Relaxed crystal structures

K2Ru3CuP4 (P-4m2), relaxed in r2SCAN:
{"group": "P-4m2", "cell": {"a": 3.971, "c": 12.794}, "sites": [["Cu", "1a", 0, 0, 0], ["Ru", "1b", 0.5, 0.5, 0], ["Ru", "1c", 0.5, 0.5, 0.5], ["Ru", "1d", 0, 0, 0.5], ["P", "2g", 0, 0.5, 0.0938], ["P", "2g", 0, 0.5, 0.4108], ["K", "2g", 0, 0.5, 0.7475]]}

W5CuC4 (P-6m2), relaxed in r2SCAN:
{"group": "P-6m2", "cell": {"a": 2.889, "c": 15.7}, "sites": [["W", "1a", 0, 0, 0], ["W", "2g", 0, 0, 0.1812], ["W", "2g", 0, 0, 0.3607], ["C", "2h", "1/3", "2/3", 0.0908], ["C", "2h", "1/3", "2/3", 0.2729], ["Cu", "1f", "2/3", "1/3", 0.5]]}

Co2Ni2Cu5C (P3m1), relaxed in r2SCAN:
{"group": "P3m1", "cell": {"a": 2.495, "c": 40.306}, "sites": [["C", "1a", 0, 0, 0], ["C", "1b", "1/3", "2/3", -0.0004], ["Cu", "1b", "1/3", "2/3", 0.0843], ["Cu", "1c", "2/3", "1/3", 0.1357], ["Cu", "1a", 0, 0, 0.1872], ["Cu", "1b", "1/3", "2/3", 0.2388], ["Cu", "1c", "2/3", "1/3", 0.2905], ["Cu", "1a", 0, 0, 0.3422], ["Cu", "1b", "1/3", "2/3", 0.3939], ["Cu", "1c", "2/3", "1/3", 0.4455], ["Cu", "1a", 0, 0, 0.4972], ["Cu", "1b", "1/3", "2/3", 0.5489], ["Ni", "1c", "2/3", "1/3", 0.5998], ["Ni", "1a", 0, 0, 0.6488], ["Ni", "1b", "1/3", "2/3", 0.6981], ["Ni", "1c", "2/3", "1/3", 0.7479], ["Co", "1a", 0, 0, 0.7978], ["Co", "1b", "1/3", "2/3", 0.8472], ["Co", "1c", "2/3", "1/3", 0.898], ["Co", "1a", 0, 0, 0.9459]]}

NiRu4Cu3H2 (P3m1), relaxed in r2SCAN:
{"group": "P3m1", "cell": {"a": 2.679, "c": 17.195}, "sites": [["Ni", "1a", 0, 0, 0], ["Ru", "1b", "1/3", "2/3", 0.1252], ["Ru", "1a", 0, 0, 0.2471], ["Ru", "1b", "1/3", "2/3", 0.3711], ["Ru", "1a", 0, 0, 0.4935], ["Cu", "1c", "2/3", "1/3", 0.6189], ["Cu", "1b", "1/3", "2/3", 0.734], ["Cu", "1c", "2/3", "1/3", 0.8519], ["H", "1a", 0, 0, 0.899], ["H", "1c", "2/3", "1/3", 0.9783]]}

NiOs9Cu6Zn2H2 (P3m1), relaxed in r2SCAN:
{"group": "P3m1", "cell": {"a": 2.716, "c": 38.089}, "sites": [["Ni", "1a", 0, 0, 0.0002], ["Os", "1b", "1/3", "2/3", 0.0565], ["Os", "1a", 0, 0, 0.1118], ["Os", "1b", "1/3", "2/3", 0.1686], ["Os", "1a", 0, 0, 0.2263], ["Os", "1b", "1/3", "2/3", 0.2829], ["Os", "1a", 0, 0, 0.3395], ["Os", "1b", "1/3", "2/3", 0.3974], ["Os", "1a", 0, 0, 0.4538], ["Os", "1b", "1/3", "2/3", 0.5094], ["Zn", "1a", 0, 0, 0.5675], ["Cu", "1c", "2/3", "1/3", 0.6211], ["Cu", "1b", "1/3", "2/3", 0.6727], ["Cu", "1a", 0, 0, 0.7241], ["Zn", "1c", "2/3", "1/3", 0.7775], ["Cu", "1a", 0, 0, 0.8309], ["Cu", "1b", "1/3", "2/3", 0.8823], ["Cu", "1c", "2/3", "1/3", 0.9348], ["H", "1a", 0, 0, 0.9549], ["H", "1c", "2/3", "1/3", 0.9899]]}

Os5Cu2Zn2H (P-3m1), relaxed in r2SCAN:
{"group": "P-3m1", "cell": {"a": 2.721, "c": 39.977}, "sites": [["Os", "2d", "1/3", "2/3", 0.0269], ["Os", "2d", "1/3", "2/3", 0.136], ["Os", "2d", "1/3", "2/3", 0.2426], ["Os", "2d", "1/3", "2/3", 0.8103], ["Os", "2d", "1/3", "2/3", 0.9189], ["Cu", "2d", "1/3", "2/3", 0.3484], ["Cu", "2d", "1/3", "2/3", 0.5468], ["Zn", "2c", 0, 0, 0.3994], ["Zn", "2d", "1/3", "2/3", 0.7022], ["H", "2d", "1/3", "2/3", 0.4707]]}

Os9Cu7Zn2H2 (P3m1), no spin, relaxed in r2SCAN:
{"group": "P3m1", "cell": {"a": 2.707, "c": 39.643}, "sites": [["Cu", "1a", 0, 0, 0.0002], ["Os", "1b", "1/3", "2/3", 0.0563], ["Os", "1a", 0, 0, 0.1093], ["Os", "1b", "1/3", "2/3", 0.1639], ["Os", "1a", 0, 0, 0.2196], ["Os", "1b", "1/3", "2/3", 0.274], ["Os", "1a", 0, 0, 0.3285], ["Os", "1b", "1/3", "2/3", 0.3842], ["Os", "1a", 0, 0, 0.4385], ["Os", "1b", "1/3", "2/3", 0.4919], ["Zn", "1a", 0, 0, 0.5479], ["Cu", "1c", "2/3", "1/3", 0.5996], ["Cu", "1b", "1/3", "2/3", 0.6493], ["Cu", "1a", 0, 0, 0.6988], ["Zn", "1c", "2/3", "1/3", 0.7502], ["Cu", "1a", 0, 0, 0.8015], ["Cu", "1b", "1/3", "2/3", 0.8508], ["Cu", "1c", "2/3", "1/3", 0.9024], ["H", "1a", 0, 0, 0.9198], ["H", "1c", "2/3", "1/3", 0.9811]]}

NiRu2Os7Cu6Zn2H2 (P3m1), relaxed in r2SCAN:
{"group": "P3m1", "cell": {"a": 2.711, "c": 38.052}, "sites": [["Ni", "1a", 0, 0, 0.0001], ["Ru", "1b", "1/3", "2/3", 0.0565], ["Os", "1a", 0, 0, 0.1115], ["Os", "1b", "1/3", "2/3", 0.1682], ["Os", "1a", 0, 0, 0.226], ["Os", "1b", "1/3", "2/3", 0.2828], ["Os", "1a", 0, 0, 0.3396], ["Os", "1b", "1/3", "2/3", 0.3975], ["Os", "1a", 0, 0, 0.4539], ["Ru", "1b", "1/3", "2/3", 0.5093], ["Zn", "1a", 0, 0, 0.5665], ["Cu", "1c", "2/3", "1/3", 0.6204], ["Cu", "1b", "1/3", "2/3", 0.672], ["Cu", "1a", 0, 0, 0.7235], ["Zn", "1c", "2/3", "1/3", 0.7771], ["Cu", "1a", 0, 0, 0.8306], ["Cu", "1b", "1/3", "2/3", 0.8821], ["Cu", "1c", "2/3", "1/3", 0.9348], ["H", "1a", 0, 0, 0.9552], ["H", "1c", "2/3", "1/3", 0.9925]]}

NiRu2Os7Cu6Zn2H2 (P3m1), no spin, relaxed in r2SCAN:
{"group": "P3m1", "cell": {"a": 2.709, "c": 38.056}, "sites": [["Ni", "1a", 0, 0, 0.0003], ["Os", "1b", "1/3", "2/3", 0.0566], ["Os", "1a", 0, 0, 0.1121], ["Os", "1b", "1/3", "2/3", 0.1691], ["Os", "1a", 0, 0, 0.2268], ["Os", "1b", "1/3", "2/3", 0.2836], ["Os", "1a", 0, 0, 0.3405], ["Os", "1b", "1/3", "2/3", 0.398], ["Ru", "1a", 0, 0, 0.4542], ["Ru", "1b", "1/3", "2/3", 0.5092], ["Zn", "1a", 0, 0, 0.5663], ["Cu", "1c", "2/3", "1/3", 0.6201], ["Cu", "1b", "1/3", "2/3", 0.6718], ["Cu", "1a", 0, 0, 0.7233], ["Zn", "1c", "2/3", "1/3", 0.7768], ["Cu", "1a", 0, 0, 0.8304], ["Cu", "1b", "1/3", "2/3", 0.8818], ["Cu", "1c", "2/3", "1/3", 0.9345], ["H", "1a", 0, 0, 0.9548], ["H", "1c", "2/3", "1/3", 0.9896]]}

NiRu3Os6Cu6Zn2H2 (P3m1), relaxed in r2SCAN:
{"group": "P3m1", "cell": {"a": 2.705, "c": 38.075}, "sites": [["Ni", "1a", 0, 0, 0.0005], ["Os", "1b", "1/3", "2/3", 0.0568], ["Os", "1a", 0, 0, 0.1124], ["Os", "1b", "1/3", "2/3", 0.1694], ["Os", "1a", 0, 0, 0.2268], ["Ru", "1b", "1/3", "2/3", 0.2833], ["Os", "1a", 0, 0, 0.3397], ["Ru", "1b", "1/3", "2/3", 0.3971], ["Os", "1a", 0, 0, 0.4532], ["Ru", "1b", "1/3", "2/3", 0.5085], ["Zn", "1a", 0, 0, 0.5659], ["Cu", "1c", "2/3", "1/3", 0.6198], ["Cu", "1b", "1/3", "2/3", 0.6714], ["Cu", "1a", 0, 0, 0.723], ["Zn", "1c", "2/3", "1/3", 0.7765], ["Cu", "1a", 0, 0, 0.8302], ["Cu", "1b", "1/3", "2/3", 0.8817], ["Cu", "1c", "2/3", "1/3", 0.9344], ["H", "1a", 0, 0, 0.9549], ["H", "1c", "2/3", "1/3", 0.9896]]}

Mo7CuCd2 (C2/m), relaxed in r2SCAN:
{"group": "C2/m", "cell": {"a": 4.487, "b": 3.16, "c": 46.339, "beta": 89.79}, "sites": [["Mo", "4i", 0.249, 0, 0.0239], ["Mo", "4i", 0.747, 0, 0.0717], ["Mo", "4i", 0.2451, 0, 0.1195], ["Mo", "4i", 0.7431, 0, 0.1673], ["Mo", "4i", 0.2413, 0, 0.2152], ["Mo", "4i", 0.7393, 0, 0.2631], ["Mo", "4i", 0.2377, 0, 0.31], ["Cu", "4i", 0.7383, 0, 0.3546], ["Cd", "4i", 0.2931, 0, 0.4027], ["Cd", "4i", 0.7378, 0, 0.4663]]}

Ta4W4CuCd (C2/m), relaxed in r2SCAN:
{"group": "C2/m", "cell": {"a": 4.57, "b": 3.235, "c": 45.189, "beta": 90.19}, "sites": [["W", "4i", 0.2508, 0, 0.024], ["Ta", "4i", 0.7524, 0, 0.0745], ["W", "4i", 0.254, 0, 0.1245], ["Ta", "4i", 0.7556, 0, 0.1747], ["W", "4i", 0.2573, 0, 0.2248], ["Ta", "4i", 0.759, 0, 0.2749], ["W", "4i", 0.2606, 0, 0.3253], ["Ta", "4i", 0.762, 0, 0.375], ["Cu", "4i", 0.2627, 0, 0.4215], ["Cd", "4i", 0.6895, 0, 0.4699]]}

Nb4W4CuHg (C2/m), relaxed in r2SCAN:
{"group": "C2/m", "cell": {"a": 4.542, "b": 3.233, "c": 46.022, "beta": 89.33}, "sites": [["W", "4i", 0.2472, 0, 0.0236], ["Nb", "4i", 0.7415, 0, 0.0736], ["W", "4i", 0.2359, 0, 0.1233], ["Nb", "4i", 0.7302, 0, 0.1731], ["W", "4i", 0.2245, 0, 0.2229], ["Nb", "4i", 0.7186, 0, 0.2726], ["W", "4i", 0.213, 0, 0.3226], ["Nb", "4i", 0.7071, 0, 0.3719], ["Cu", "4i", 0.1961, 0, 0.4181], ["Hg", "4i", 0.5541, 0, 0.4674]]}

Ta4W4CuHg (C2/m), relaxed in r2SCAN:
{"group": "C2/m", "cell": {"a": 4.589, "b": 3.242, "c": 45.45, "beta": 89.43}, "sites": [["W", "4i", 0.2476, 0, 0.0238], ["Ta", "4i", 0.7427, 0, 0.0738], ["W", "4i", 0.2378, 0, 0.1234], ["Ta", "4i", 0.7328, 0, 0.1732], ["W", "4i", 0.2278, 0, 0.2228], ["Ta", "4i", 0.7227, 0, 0.2725], ["W", "4i", 0.2178, 0, 0.3224], ["Ta", "4i", 0.7126, 0, 0.3716], ["Cu", "4i", 0.2, 0, 0.4176], ["Hg", "4i", 0.5554, 0, 0.4672]]}
